Relaxed point defects in ZnTeAlSb (Pmm2)

Each is one defect in a periodic cell, named by the atoms that it adds and removes. Nearby atoms may have rearranged, and its site needn't be the most stable one. Unless it was free, the lattice is the bulk crystal's, which may come from another functional.

One interstitial Sb atom (Al12Sb13Te12Zn12, charge +1), loosely relaxed in r2SCAN:
49
Lattice="-8.7441 0 6.114 8.7441 0 6.114 0 13.0549 0" pbc="T T T"
Te 0.014 2.236 1.396
Te 0.009 6.551 1.51
Te 0.008 10.893 1.457
Al -2.22 2.199 2.973
Al 2.256 2.206 2.958
Al -2.203 10.715 2.971
Al 2.217 10.721 2.972
Al -2.151 6.494 3.111
Al 2.172 6.499 3.11
Sb -2.469 12.959 4.28
Sb 2.49 12.968 4.274
Sb -2.155 4.315 4.577
Sb 2.179 4.316 4.567
Sb -2.169 8.664 4.597
Sb 2.172 8.669 4.594
Sb -6.48 0.019 4.69
Sb 6.501 0.011 4.683
Sb -6.473 4.478 4.742
Sb 6.48 4.474 4.746
Sb -6.535 8.691 4.692
Sb 6.539 8.68 4.697
Sb 0.014 1.019 4.889
Zn 0.015 4.305 6
Zn -4.262 4.485 6.034
Zn 4.273 4.475 6.043
Zn -4.323 8.647 5.995
Zn 4.323 8.639 5.999
Zn 0.002 8.701 5.975
Zn -4.313 0.014 6.141
Zn 4.333 0.014 6.135
Zn 0.002 0.156 7.207
Te -4.228 2.269 7.578
Te 4.266 2.257 7.585
Te 0.008 6.556 7.635
Te -4.28 10.82 7.599
Te 4.291 10.823 7.596
Te -4.326 6.57 7.692
Te 4.343 6.561 7.696
Te 0.001 10.754 7.844
Te 0.013 2.572 8.177
Al -2.158 6.559 9.267
Al 2.173 6.565 9.267
Al -2.241 10.852 9.366
Al 2.254 10.863 9.363
Al -2.307 2.279 9.461
Al 2.333 2.281 9.46
Zn 0.009 0.044 12.083
Zn 0.004 4.42 12.082
Zn 0.002 8.705 12.133

One interstitial Sb atom (Al12Sb13Te12Zn12, charge +3), relaxed in r2SCAN:
49
Lattice="-8.7441 0 6.114 8.7441 0 6.114 0 13.0549 0" pbc="T T T"
Te 0.002 2.149 1.528
Te 0.002 6.534 1.495
Te 0.004 10.831 1.493
Al -2.373 2.16 3.04
Al 2.374 2.15 3.043
Al -2.148 6.569 3.086
Al 2.157 6.57 3.083
Al -2.147 10.785 3.081
Al 2.148 10.788 3.091
Sb -6.567 4.336 4.646
Sb 6.565 4.328 4.645
Sb -2.235 4.37 4.615
Sb 2.246 4.363 4.597
Sb -6.565 13.033 4.644
Sb -2.254 12.992 4.594
Sb 2.238 12.992 4.61
Sb 6.564 13.021 4.64
Sb -0.009 2.136 4.747
Sb -6.533 8.685 4.661
Sb -2.191 8.677 4.657
Sb 2.192 8.679 4.659
Sb 6.53 8.67 4.663
Zn -4.369 8.694 6.039
Zn 0.001 8.674 5.994
Zn 4.368 8.681 6.044
Zn -4.414 4.373 6.065
Zn 4.413 4.367 6.065
Zn 0.012 4.627 6.122
Zn -0.006 12.717 6.126
Zn -4.42 12.992 6.071
Zn 4.417 12.989 6.07
Te -4.275 2.154 7.575
Te 4.277 2.151 7.574
Te -0.001 2.131 7.726
Te -4.368 6.518 7.654
Te 4.375 6.506 7.663
Te 0.004 6.612 7.744
Te -0.003 10.735 7.746
Te 4.371 10.849 7.664
Te -4.375 10.855 7.67
Al -2.238 2.149 9.313
Al 2.241 2.157 9.313
Al -2.228 6.515 9.293
Al 2.232 6.524 9.299
Al -2.231 10.829 9.301
Al 2.227 10.843 9.299
Zn -0.001 8.68 12.082
Zn -0.002 12.998 12.148
Zn -0.003 4.366 12.155

One interstitial Sb atom (Al12Sb13Te12Zn12, charge -1), loosely relaxed in r2SCAN:
49
Lattice="-8.7441 0 6.114 8.7441 0 6.114 0 13.0549 0" pbc="T T T"
Sb 0.925 2.388 0.787
Te 0.059 6.574 1.546
Te 0.119 10.772 1.479
Te -0.775 1.011 2.404
Al 2.31 2.226 3.003
Al -2.132 6.581 3.134
Al -2.073 11.015 3.145
Al 2.222 6.551 3.181
Al 2.19 10.862 3.207
Al -2.677 2.185 3.517
Sb -6.474 4.481 4.53
Sb 6.611 0.027 4.635
Sb 2.228 0.064 4.594
Sb 2.223 4.341 4.607
Sb 6.591 4.382 4.618
Sb -6.468 8.713 4.569
Sb -2.127 8.773 4.599
Sb -2.182 4.459 4.696
Sb 2.22 8.703 4.702
Sb -2.38 12.948 4.963
Zn 4.492 8.737 5.941
Zn 0.02 0.021 5.981
Zn 4.399 0.035 6.008
Zn 0.053 4.342 6.006
Zn 4.399 4.363 6.004
Zn -4.308 8.723 5.989
Zn -4.368 4.423 6.062
Zn 0.011 8.707 6.053
Zn -4.568 12.997 6.287
Te 0.074 2.189 7.638
Te 0.047 6.524 7.627
Te 4.496 6.576 7.566
Te 0.09 10.896 7.63
Te 4.539 10.886 7.576
Te -4.143 2.226 7.676
Te 4.268 2.215 7.66
Te -4.359 6.582 7.672
Te -4.374 10.795 7.76
Al 2.314 6.597 9.131
Al 2.355 10.836 9.13
Al -2.143 6.531 9.227
Al -2.098 10.919 9.247
Al -2.034 2.195 9.263
Al 2.178 2.205 9.291
Sb 2.295 12.96 10.622
Sb -2.073 8.715 10.686
Zn 0.038 4.571 12.042
Zn 0.123 12.994 12.009
Zn 0.101 8.661 12.09

One interstitial Sb atom (Al12Sb13Te12Zn12, charge -3), loosely relaxed in r2SCAN:
49
Lattice="-8.7441 0 6.114 8.7441 0 6.114 0 13.0549 0" pbc="T T T"
Te -0.713 2.232 0.898
Te -0.009 6.524 1.532
Te -0.121 10.754 1.527
Sb 1.192 0.816 3.113
Al -2.135 6.498 3.199
Al 2.17 6.546 3.171
Al -2.241 10.765 3.197
Al 2.005 11.1 3.301
Al -1.28 1.94 3.419
Al 3.218 2.339 3.658
Sb -6.574 4.309 4.605
Sb -2.032 4.266 4.569
Sb 6.432 4.439 4.604
Sb 2.13 8.749 4.584
Sb -2.217 8.636 4.746
Sb 6.382 8.597 4.665
Sb -6.654 8.691 4.677
Sb 6.488 12.819 4.661
Sb -2.207 12.903 4.743
Sb 2.218 4.51 4.771
Zn 4.381 1.107 5.433
Sb 2.316 12.548 5.495
Zn -4.291 4.382 5.818
Zn -4.472 8.748 6.047
Zn -4.439 13.052 6.003
Zn 0.02 4.292 6.136
Zn 0.01 8.681 6.068
Zn 4.238 8.772 6.121
Zn 4.365 4.475 6.227
Zn -0.117 12.973 6.3
Te -4.186 2.267 7.43
Te -4.451 6.512 7.564
Te -0.027 6.519 7.701
Te -4.565 10.911 7.698
Te 4.355 10.891 7.75
Te -0.155 2.174 7.774
Te 4.357 2.317 7.802
Te 4.374 6.644 7.789
Te -0.132 10.722 7.824
Al 2.12 2.166 9.13
Al -2.306 6.517 9.184
Al 2.158 6.519 9.317
Al -2.392 10.736 9.272
Al 2.174 10.847 9.295
Al -2.55 2.076 9.522
Sb 2.136 0.013 10.713
Zn -0.052 4.501 11.983
Zn -0.139 8.662 12.108
Zn -0.032 12.934 12.101

One interstitial Sb atom (Al12Sb13Te12Zn12, charge +2, atomic moments summing to 0.5 μB), relaxed in r2SCAN:
49
Lattice="-8.7441 0 6.114 8.7441 0 6.114 0 13.0549 0" pbc="T T T"
Te 0.003 2.154 1.331
Te 0.004 6.517 1.489
Te 0.001 10.846 1.496
Al 2.261 2.142 2.962
Al -2.255 2.158 2.959
Al -2.145 6.553 3.092
Al 2.153 6.555 3.092
Al -2.148 10.799 3.091
Al 2.147 10.804 3.1
Sb -2.216 4.348 4.595
Sb 2.233 4.337 4.573
Sb -2.241 13.014 4.575
Sb 2.21 13.011 4.598
Sb -0.013 2.139 4.723
Sb -6.511 4.369 4.662
Sb 6.514 4.36 4.661
Sb -6.545 8.686 4.656
Sb -2.189 8.676 4.65
Sb 2.185 8.679 4.652
Sb 6.545 8.671 4.658
Sb -6.515 12.996 4.667
Sb 6.513 12.988 4.664
Zn -4.373 8.692 6.031
Zn -0.003 8.677 6.008
Zn 4.37 8.672 6.027
Zn 4.37 4.343 6.085
Zn -4.367 4.356 6.088
Zn -4.374 13.014 6.094
Zn 4.365 13.005 6.089
Zn 0.021 4.502 6.167
Zn -0.025 12.854 6.188
Te 4.267 2.147 7.614
Te -4.259 2.156 7.616
Te -4.367 6.525 7.656
Te 4.373 6.51 7.66
Te 0.005 6.579 7.719
Te -0.004 10.773 7.729
Te 4.372 10.835 7.658
Te -4.373 10.85 7.667
Te 0.004 2.15 7.917
Al -2.223 6.517 9.281
Al 2.23 6.528 9.285
Al -2.23 10.829 9.29
Al 2.229 10.841 9.284
Al -2.226 2.146 9.391
Al 2.235 2.153 9.393
Zn 0.001 4.384 12.067
Zn 0 8.685 12.107
Zn -0.002 12.978 12.074

One interstitial Sb atom (Al12Sb13Te12Zn12, charge -2, atomic moments summing to 0.5 μB), loosely relaxed in r2SCAN:
49
Lattice="-8.7441 0 6.114 8.7441 0 6.114 0 13.0549 0" pbc="T T T"
Te -0.334 2.258 1.283
Te -0.061 6.515 1.531
Te -0.128 10.748 1.485
Al -2.207 2.158 3.115
Al 2.136 6.561 3.145
Al -2.186 6.562 3.206
Al -2.173 10.785 3.236
Al 2.078 11.069 3.228
Sb 1.22 0.581 3.344
Al 3.169 2.207 3.692
Sb 6.449 4.332 4.552
Sb -2.168 4.351 4.616
Sb 2.094 8.749 4.607
Sb -6.61 4.33 4.664
Sb 2.215 4.461 4.681
Sb 6.371 8.605 4.685
Sb -6.672 8.688 4.666
Sb -6.633 13.032 4.672
Sb -2.215 13.023 4.659
Sb -2.211 8.67 4.785
Zn 4.36 0.935 5.462
Sb 2.5 12.26 5.668
Zn 0.033 0.009 5.998
Zn -4.368 4.42 5.957
Zn 0.008 4.367 6.008
Zn -4.484 8.767 6.037
Zn -4.415 13.037 6.021
Zn 4.36 4.496 6.118
Zn -0.008 8.705 6.134
Zn 4.217 8.744 6.127
Zn 8.638 13.008 6.057
Te -4.178 2.246 7.519
Te 0.074 2.197 7.598
Te -4.454 6.558 7.609
Te -0.034 6.505 7.697
Te -4.496 10.913 7.705
Te 4.329 2.315 7.756
Te 4.351 6.596 7.762
Te -0.175 10.819 7.793
Te 4.401 10.79 7.854
Al -2.102 2.13 9.181
Al -2.292 6.51 9.222
Al 2.154 2.153 9.286
Al 2.142 6.509 9.313
Al -2.352 10.771 9.323
Al 2.133 10.851 9.278
Sb -2.196 13.015 10.666
Zn -0.124 4.438 12.028
Zn -0.15 8.643 12.105

One interstitial Al atom (Al13Sb12Te12Zn12, charge +3), relaxed in r2SCAN:
49
Lattice="-8.7441 0 6.114 8.7441 0 6.114 0 13.0549 0" pbc="T T T"
Te -0.005 2.143 1.613
Te 0 6.527 1.582
Te 0.005 10.907 1.609
Al -2.209 6.532 3.146
Al 2.209 6.525 3.146
Al -2.306 2.271 3.194
Al 2.305 2.266 3.191
Al -2.302 10.791 3.19
Al 2.306 10.786 3.193
Al -0.001 13.053 3.258
Sb -6.529 0.003 4.62
Sb 6.529 0 4.62
Sb -6.527 4.353 4.65
Sb 6.525 4.356 4.648
Sb -6.529 8.703 4.646
Sb 6.525 8.702 4.649
Sb -2.287 0.003 4.661
Sb -2.184 4.399 4.685
Sb 2.182 4.392 4.685
Sb -2.185 8.664 4.685
Sb 2.181 8.658 4.686
Sb 2.286 13.053 4.663
Zn -4.37 4.409 6.042
Zn 4.367 4.408 6.044
Zn -4.372 8.649 6.041
Zn 4.366 8.649 6.042
Zn 0 0.001 6.147
Zn -0.002 4.386 6.051
Zn -0.003 8.672 6.05
Zn -4.54 0.001 6.238
Zn 4.538 0.002 6.237
Te 0 2.198 7.647
Te 0.001 10.858 7.646
Te -4.329 2.222 7.66
Te 4.331 2.221 7.662
Te -4.369 6.527 7.68
Te -0.001 6.529 7.674
Te 4.368 6.53 7.68
Te -4.33 10.835 7.662
Te 4.332 10.837 7.66
Al -2.158 2.195 9.278
Al 2.159 2.196 9.276
Al -2.183 6.529 9.266
Al 2.181 6.527 9.268
Al -2.158 10.861 9.278
Al 2.16 10.863 9.276
Zn -0.002 4.572 12
Zn -0.001 8.486 12.002
Zn -0.001 -0.001 12.055

Sb in place of one Zn atom (Al12Sb13Te12Zn11, charge +3), relaxed in r2SCAN:
48
Lattice="-8.7441 0 6.114 8.7441 0 6.114 0 13.0549 0" pbc="T T T"
Te -0.004 2.275 1.627
Te 0 6.527 1.563
Te 0.008 10.781 1.625
Al -2.202 6.527 3.141
Al 2.203 6.528 3.138
Al -2.284 2.186 3.218
Al 2.28 2.19 3.218
Al -2.28 10.866 3.215
Al 2.288 10.866 3.22
Sb 6.313 0.001 4.578
Sb -6.31 13.048 4.578
Sb -2.186 -0.001 4.657
Sb 2.184 0 4.656
Sb -6.538 4.373 4.679
Sb -2.163 4.369 4.652
Sb 2.166 4.373 4.652
Sb 6.532 4.382 4.682
Sb -6.536 8.667 4.681
Sb -2.166 8.685 4.651
Sb 2.163 8.682 4.653
Sb 6.535 8.679 4.681
Zn -4.347 4.378 6.035
Zn 4.343 4.387 6.042
Zn -4.346 8.667 6.04
Zn 4.344 8.672 6.039
Zn -0.002 0 6.069
Zn 0.002 4.372 6.061
Zn -0.004 8.68 6.061
Zn -4.262 0.001 6.216
Zn 4.259 0 6.209
Te -4.343 2.207 7.683
Te 0 2.167 7.669
Te 4.345 2.208 7.678
Te -4.356 6.522 7.667
Te 0 6.525 7.671
Te 4.359 6.529 7.669
Te -4.34 10.844 7.678
Te 4.345 10.848 7.68
Te 0.003 10.886 7.667
Al -2.157 2.275 9.261
Al 2.161 2.266 9.259
Al -2.183 6.529 9.263
Al 2.183 6.521 9.261
Al -2.155 10.784 9.259
Al 2.16 10.774 9.26
Sb 0.003 0.001 12.142
Zn -0.002 4.449 12.089
Zn -0.001 8.609 12.091

Zn in place of one Te atom (Al12Sb12Te11Zn13, charge +2), relaxed in r2SCAN:
48
Lattice="-8.7441 0 6.114 8.7441 0 6.114 0 13.0549 0" pbc="T T T"
Zn -0.011 2.136 1.607
Te 0.012 6.545 1.584
Te -0.009 10.862 1.585
Al -2.218 6.558 3.131
Al 2.235 6.555 3.137
Al -2.232 10.846 3.139
Al 2.219 10.846 3.134
Al -2.44 2.173 3.257
Al 2.452 2.172 3.261
Sb -2.147 4.38 4.611
Sb 2.154 4.378 4.619
Sb -2.152 13.026 4.618
Sb 2.147 13.021 4.617
Sb -6.521 0.021 4.706
Sb 6.52 0.02 4.696
Sb -6.516 4.327 4.694
Sb 6.521 4.326 4.701
Sb -6.553 8.702 4.686
Sb -2.19 8.698 4.656
Sb 2.186 8.704 4.656
Sb 6.553 8.7 4.687
Zn -4.358 8.699 6.049
Zn -0.003 8.702 6.043
Zn 4.356 8.705 6.047
Zn -0.003 -0.001 6.065
Zn 0 4.348 6.06
Zn -4.326 4.359 6.062
Zn 4.329 4.362 6.07
Zn -4.33 13.039 6.068
Zn 4.328 13.048 6.066
Te -4.27 2.17 7.655
Te 0.002 2.174 7.657
Te 4.278 2.177 7.665
Te -4.319 6.522 7.673
Te 0.001 6.513 7.675
Te 4.33 6.531 7.672
Te -4.328 10.873 7.673
Te 0 10.888 7.676
Te 4.323 10.882 7.676
Al -2.121 2.175 9.299
Al 2.123 2.17 9.303
Al -2.156 6.529 9.31
Al 2.164 6.535 9.306
Al -2.161 10.867 9.309
Al 2.158 10.873 9.311
Zn 0.004 4.585 12.051
Zn -0.004 12.844 12.072
Zn 0 8.704 12.153

Zn in place of one Te atom (Al12Sb12Te11Zn13, charge -2, atomic moments summing to 0.9 μB), relaxed in r2SCAN:
48
Lattice="-8.7441 0 6.114 8.7441 0 6.114 0 13.0549 0" pbc="T T T"
Zn -0.001 0.154 0.043
Zn -0.023 4.184 0.066
Zn 0.022 2.161 1.541
Te 0.002 6.506 1.576
Te 0.002 10.898 1.575
Al -2.023 2.174 2.906
Al 2.039 2.169 2.922
Al -2.167 6.501 3.213
Al 2.17 6.494 3.21
Al -2.162 10.906 3.214
Al 2.172 10.904 3.212
Sb -2.198 0.072 4.616
Sb 2.208 0.065 4.624
Sb -2.204 4.277 4.615
Sb 2.198 4.277 4.62
Sb -6.571 0.015 4.694
Sb 6.578 0.014 4.692
Sb -6.596 4.335 4.705
Sb 6.571 4.339 4.692
Sb -6.575 8.702 4.668
Sb -2.187 8.704 4.68
Sb 2.189 8.698 4.675
Sb 6.571 8.701 4.668
Zn -4.349 0.035 6.043
Zn 0.003 0.009 5.985
Zn 4.358 0.019 6.048
Zn -4.363 4.319 6.03
Zn -0.005 4.339 5.987
Zn 4.35 4.318 6.043
Zn -4.383 8.704 6.062
Zn 0.001 8.704 6.076
Zn 4.38 8.7 6.064
Te -4.312 2.178 7.698
Te 0.004 2.173 7.672
Te 4.319 2.17 7.697
Te -4.387 6.523 7.689
Te -0.003 6.507 7.679
Te 4.385 6.524 7.697
Te -4.384 10.882 7.692
Te 0.004 10.899 7.681
Te 4.392 10.878 7.697
Al -2.169 2.176 9.282
Al 2.175 2.179 9.286
Al -2.195 6.503 9.305
Al 2.187 6.5 9.31
Al -2.19 10.901 9.307
Al 2.196 10.904 9.309
Zn -0.002 8.701 12.223

Zn in place of one Te atom (Al12Sb12Te11Zn13, charge -4), relaxed in r2SCAN:
48
Lattice="-8.7441 0 6.114 8.7441 0 6.114 0 13.0549 0" pbc="T T T"
Zn 0 8.703 0.027
Zn -0.007 0.305 0.111
Zn 0.002 4.049 0.108
Zn 0.003 2.178 1.506
Te 0.014 6.491 1.558
Te -0.01 10.914 1.557
Al -1.837 2.181 3.015
Al 1.836 2.167 3.016
Al -2.128 6.492 3.218
Al 2.143 6.482 3.226
Al -2.138 10.92 3.227
Al 2.131 10.908 3.22
Sb -6.624 0.005 4.648
Sb 6.62 4.342 4.648
Sb -6.615 4.352 4.646
Sb 6.614 13.052 4.647
Sb 2.225 0.043 4.685
Sb -2.23 0.056 4.687
Sb -2.226 4.304 4.685
Sb 2.23 4.29 4.686
Sb -2.179 8.704 4.686
Sb 2.18 8.697 4.689
Zn 4.42 0.032 6.049
Zn -4.428 0.052 6.045
Zn -4.422 4.313 6.046
Zn 0.002 4.353 6.004
Zn -4.424 8.705 6.007
Zn 4.425 8.701 6.006
Zn -0.003 13.046 6.009
Zn 4.426 4.294 6.05
Zn 0 8.701 6.109
Te -4.438 2.179 7.727
Te 0.001 2.173 7.664
Te 4.438 2.163 7.733
Te -0.004 6.511 7.689
Te 4.46 6.547 7.663
Te -4.452 6.552 7.666
Te 4.456 10.849 7.67
Te -4.457 10.859 7.666
Te 0.007 10.889 7.694
Al -2.227 2.171 9.235
Al 2.225 2.178 9.24
Al -2.237 6.482 9.269
Al 2.238 6.49 9.263
Al -2.234 10.911 9.266
Al 2.242 10.918 9.272
Sb -2.14 8.698 10.727
Sb 2.142 8.701 10.727

Zn in place of one Te atom (Al12Sb12Te11Zn13, charge +1, atomic moments summing to 0.4 μB), loosely relaxed in r2SCAN:
48
Lattice="-8.7441 0 6.114 8.7441 0 6.114 0 13.0549 0" pbc="T T T"
Te 0.007 6.549 1.599
Te -0.003 10.859 1.601
Zn 0.004 2.141 1.772
Al -2.29 2.165 3.057
Al 2.293 2.174 3.057
Al -2.212 6.531 3.171
Al 2.222 6.532 3.173
Al -2.218 10.868 3.176
Al 2.214 10.871 3.174
Sb -2.168 0.019 4.604
Sb 2.168 0.023 4.601
Sb -2.167 4.322 4.594
Sb 2.17 4.326 4.602
Sb -6.518 0.024 4.71
Sb 6.518 0.022 4.703
Sb -6.517 4.327 4.705
Sb 6.516 4.328 4.703
Sb -6.552 8.701 4.691
Sb -2.191 8.697 4.668
Sb 2.19 8.702 4.667
Sb 6.55 8.701 4.691
Zn 0.001 0.002 6.029
Zn -0.002 4.343 6.021
Zn 4.313 0 6.063
Zn -4.312 4.347 6.062
Zn 4.314 4.35 6.069
Zn -4.357 8.701 6.073
Zn -0.001 8.703 6.054
Zn 4.354 8.705 6.074
Zn -4.315 13.052 6.067
Te -4.25 2.172 7.658
Te 0.001 2.174 7.662
Te 4.255 2.173 7.664
Te -4.334 6.517 7.685
Te -0.001 6.507 7.673
Te 4.339 6.523 7.688
Te -4.339 10.882 7.689
Te 0.003 10.894 7.678
Te 4.338 10.888 7.691
Al -2.125 2.175 9.297
Al 2.127 2.174 9.3
Al -2.164 6.526 9.311
Al 2.165 6.528 9.309
Al -2.164 10.875 9.311
Al 2.166 10.879 9.316
Zn -0.001 4.589 12.051
Zn -0.003 12.837 12.067
Zn -0.001 8.704 12.166

Zn in place of one Te atom (Al12Sb12Te11Zn13, charge -1, atomic moments summing to 0.4 μB), relaxed in r2SCAN:
48
Lattice="-8.7441 0 6.114 8.7441 0 6.114 0 13.0549 0" pbc="T T T"
Zn 0.019 13.042 0.131
Zn -0.059 4.346 0.157
Zn 0.049 2.116 1.556
Te -0.011 6.574 1.614
Te 0.01 10.817 1.605
Al -2.132 2.241 2.789
Al 2.174 2.178 2.834
Al -2.209 6.534 3.217
Al 2.194 6.511 3.207
Al -2.184 10.91 3.2
Al 2.209 10.895 3.203
Sb -2.154 0.127 4.521
Sb 2.206 0.089 4.564
Sb -2.205 4.281 4.567
Sb 2.174 4.266 4.564
Sb -6.577 0.003 4.735
Sb 6.611 0.001 4.742
Sb 6.559 4.32 4.744
Sb -6.557 8.695 4.676
Sb -2.21 8.726 4.691
Sb 2.208 8.701 4.684
Sb 6.549 8.696 4.676
Sb -6.625 4.304 4.78
Zn -4.301 0.045 5.984
Zn 0.012 0.033 5.96
Zn 4.347 0.015 6.017
Zn -4.344 4.323 6.022
Zn -0.015 4.32 5.965
Zn 4.299 4.325 6.03
Zn -4.379 8.707 6.108
Zn -0.001 8.704 6.057
Zn 4.37 8.689 6.109
Te -4.207 2.171 7.672
Te 0.004 2.174 7.674
Te 4.226 2.171 7.674
Te -4.356 6.503 7.7
Te -0.012 6.49 7.668
Te 4.333 6.494 7.719
Te -4.347 10.915 7.683
Te 0.008 10.913 7.661
Te 4.364 10.895 7.694
Al -2.118 2.16 9.331
Al 2.128 2.164 9.333
Al -2.175 6.492 9.327
Al 2.141 6.48 9.343
Al -2.168 10.899 9.313
Al 2.179 10.897 9.315
Zn -0.003 8.699 12.169

Zn in place of one Te atom (Al12Sb12Te11Zn13, charge -3, atomic moments summing to 0.4 μB), relaxed in r2SCAN:
48
Lattice="-8.7441 0 6.114 8.7441 0 6.114 0 13.0549 0" pbc="T T T"
Zn 0 8.703 0.094
Te 0.012 6.401 1.534
Te -0.009 11 1.536
Zn 0.001 2.174 1.736
Al -1.989 2.165 3.072
Al 1.99 2.185 3.067
Al -2.107 6.485 3.206
Al 2.125 6.489 3.211
Al -2.121 10.914 3.211
Al 2.112 10.917 3.207
Sb -6.582 0.023 4.626
Sb 6.562 0.017 4.621
Sb -6.568 4.33 4.62
Sb 6.58 4.322 4.625
Sb -2.238 0.029 4.704
Sb 2.222 0.04 4.695
Sb -2.225 4.312 4.699
Sb 2.241 4.316 4.703
Sb -6.591 8.701 4.676
Sb -2.165 8.7 4.666
Sb 2.167 8.703 4.667
Sb 6.595 8.699 4.673
Zn -0.005 0.012 6.023
Zn 0.006 4.334 6.02
Zn -4.378 8.701 6.032
Zn 4.382 8.702 6.028
Zn -4.424 0.003 6.07
Zn 4.423 4.345 6.073
Zn -4.409 4.352 6.066
Zn 0 8.702 6.09
Zn 4.402 13.051 6.069
Te -4.429 2.178 7.674
Te 0 2.174 7.685
Te 4.431 2.167 7.68
Te -4.414 6.547 7.705
Te 0.001 6.519 7.688
Te 4.427 6.549 7.704
Te -4.423 10.854 7.704
Te 0.002 10.882 7.691
Te 4.418 10.853 7.705
Al -2.266 2.171 9.201
Al 2.266 2.175 9.204
Al -2.196 6.508 9.298
Al 2.204 6.516 9.293
Al -2.2 10.886 9.294
Al 2.201 10.892 9.3
Zn -0.016 0.736 12.036
Zn 0.009 3.615 12.037

Zn in place of one Sb atom (Al12Sb11Te12Zn13, charge +1), relaxed in r2SCAN:
48
Lattice="-8.7441 0 6.114 8.7441 0 6.114 0 13.0549 0" pbc="T T T"
Te 0.003 6.528 1.528
Te 0.002 10.851 1.55
Te 0.058 2.186 1.582
Al 2.185 6.531 3.115
Al -2.165 10.836 3.133
Al -2.118 2.234 3.152
Al -2.158 6.541 3.156
Al 2.27 2.272 3.302
Al 2.146 10.785 3.294
Zn 2.286 13.052 4.096
Sb -2.208 0.002 4.57
Sb -6.572 0.001 4.693
Sb 6.576 4.349 4.673
Sb -6.557 4.364 4.656
Sb -2.179 4.379 4.653
Sb 2.198 4.458 4.685
Sb 2.166 8.602 4.688
Sb -6.566 8.695 4.655
Sb -2.217 8.701 4.654
Sb 6.543 8.684 4.662
Zn -4.364 4.372 6.02
Zn 0.002 4.41 6.021
Zn 4.386 4.424 6.029
Zn -0.036 8.638 6.02
Zn -4.389 8.7 6.045
Zn 4.36 8.655 6.027
Zn 8.712 0.006 6.092
Zn -4.369 13.047 6.082
Zn 4.747 0.036 6.348
Zn -0.439 13.036 6.389
Te -4.36 2.214 7.65
Te 0.041 2.216 7.663
Te 4.366 2.242 7.702
Te -4.368 6.527 7.658
Te -0.023 6.525 7.691
Te 4.39 6.537 7.7
Te 0.004 10.818 7.688
Te -4.413 10.854 7.675
Te 4.33 10.853 7.671
Al -2.206 2.229 9.243
Al 2.193 2.169 9.33
Al -2.206 6.514 9.285
Al 2.181 6.529 9.272
Al -2.252 10.819 9.259
Al 2.175 10.889 9.328
Sb -2.189 0.002 10.675
Zn -0.011 8.699 12.144
Zn 0.015 4.337 12.176

Zn in place of one Sb atom (Al12Sb11Te12Zn13, charge +3), loosely relaxed in r2SCAN:
48
Lattice="-8.7441 0 6.114 8.7441 0 6.114 0 13.0549 0" pbc="T T T"
Te -0.042 2.175 1.533
Te -0.027 10.88 1.522
Te -0.01 6.518 1.596
Al 2.175 2.476 2.958
Al 2.185 10.569 2.955
Al -2.177 2.248 3.21
Al -2.206 6.536 3.18
Al 2.173 6.525 3.172
Al -2.17 10.827 3.192
Zn 2.648 0 3.696
Sb -2.17 0.005 4.589
Sb 6.486 0.001 4.571
Sb -6.585 0.002 4.685
Sb -6.58 4.372 4.675
Sb -2.189 4.39 4.701
Sb 2.194 4.365 4.741
Sb 6.557 4.374 4.685
Sb -6.567 8.685 4.68
Sb -2.194 8.691 4.692
Sb 2.168 8.685 4.747
Sb 6.546 8.667 4.702
Zn -4.368 0.003 5.996
Zn -4.398 4.453 6.024
Zn -4.394 8.642 6.037
Zn -0.024 4.383 6.068
Zn 4.408 4.397 6.073
Zn -0.045 8.664 6.085
Zn 4.384 8.674 6.077
Zn 4.784 0.005 6.455
Zn -0.47 13.053 6.469
Te -4.357 2.194 7.622
Te -4.338 10.877 7.638
Te 0.012 2.229 7.715
Te 4.352 2.238 7.729
Te -4.383 6.54 7.715
Te -0.003 6.523 7.69
Te 4.358 6.529 7.701
Te 0.012 10.822 7.723
Te 4.349 10.832 7.726
Al -2.213 2.244 9.293
Al -2.182 6.527 9.289
Al 2.174 6.53 9.286
Al -2.204 10.801 9.316
Al 2.177 2.181 9.352
Al 2.18 10.876 9.356
Zn -0.054 0.003 12.128
Zn -0.001 4.395 12.17
Zn 0.001 8.635 12.169

Zn in place of one Sb atom (Al12Sb11Te12Zn13, charge -1), relaxed in r2SCAN:
48
Lattice="-8.7441 0 6.114 8.7441 0 6.114 0 13.0549 0" pbc="T T T"
Te 0.022 2.204 1.52
Te -0.074 10.823 1.467
Te 0.006 6.521 1.562
Al -2.077 2.131 3.204
Al 2.283 2.139 3.159
Al -2.161 6.533 3.168
Al 2.185 6.524 3.207
Al -2.143 10.916 3.185
Al 2.075 10.915 3.159
Zn 2.174 0 4.21
Sb 2.207 4.337 4.643
Sb -2.149 4.353 4.646
Sb 2.163 8.714 4.639
Sb 6.509 8.689 4.641
Sb 6.547 4.337 4.652
Sb -6.554 4.386 4.693
Sb -6.566 8.655 4.699
Sb -2.182 8.707 4.657
Sb -6.556 13.05 4.733
Sb -1.795 13.038 4.75
Sb 6.166 0.007 4.752
Zn 8.565 0.013 6.011
Zn -4.334 4.383 6.016
Zn -4.357 8.69 6.049
Zn -4.192 13.032 6.002
Zn 0.03 4.305 6.06
Zn 4.371 4.342 6.068
Zn 0 8.705 6.064
Zn 4.332 8.735 6.058
Zn 3.624 0.068 6.244
Zn 0.778 12.961 6.26
Te -4.302 2.213 7.591
Te -4.395 10.853 7.643
Te 0.048 2.141 7.74
Te -4.379 6.524 7.68
Te -0.007 6.506 7.671
Te 4.382 6.54 7.681
Te 4.385 2.197 7.783
Te -0.003 10.848 7.78
Te 4.331 10.889 7.754
Al -2.224 2.126 9.297
Al -2.207 6.51 9.275
Al 2.187 6.522 9.274
Al -2.294 10.915 9.32
Al 2.201 2.19 9.368
Al 2.178 10.851 9.375
Zn -0.051 8.652 12.128
Zn -0.019 4.36 12.157
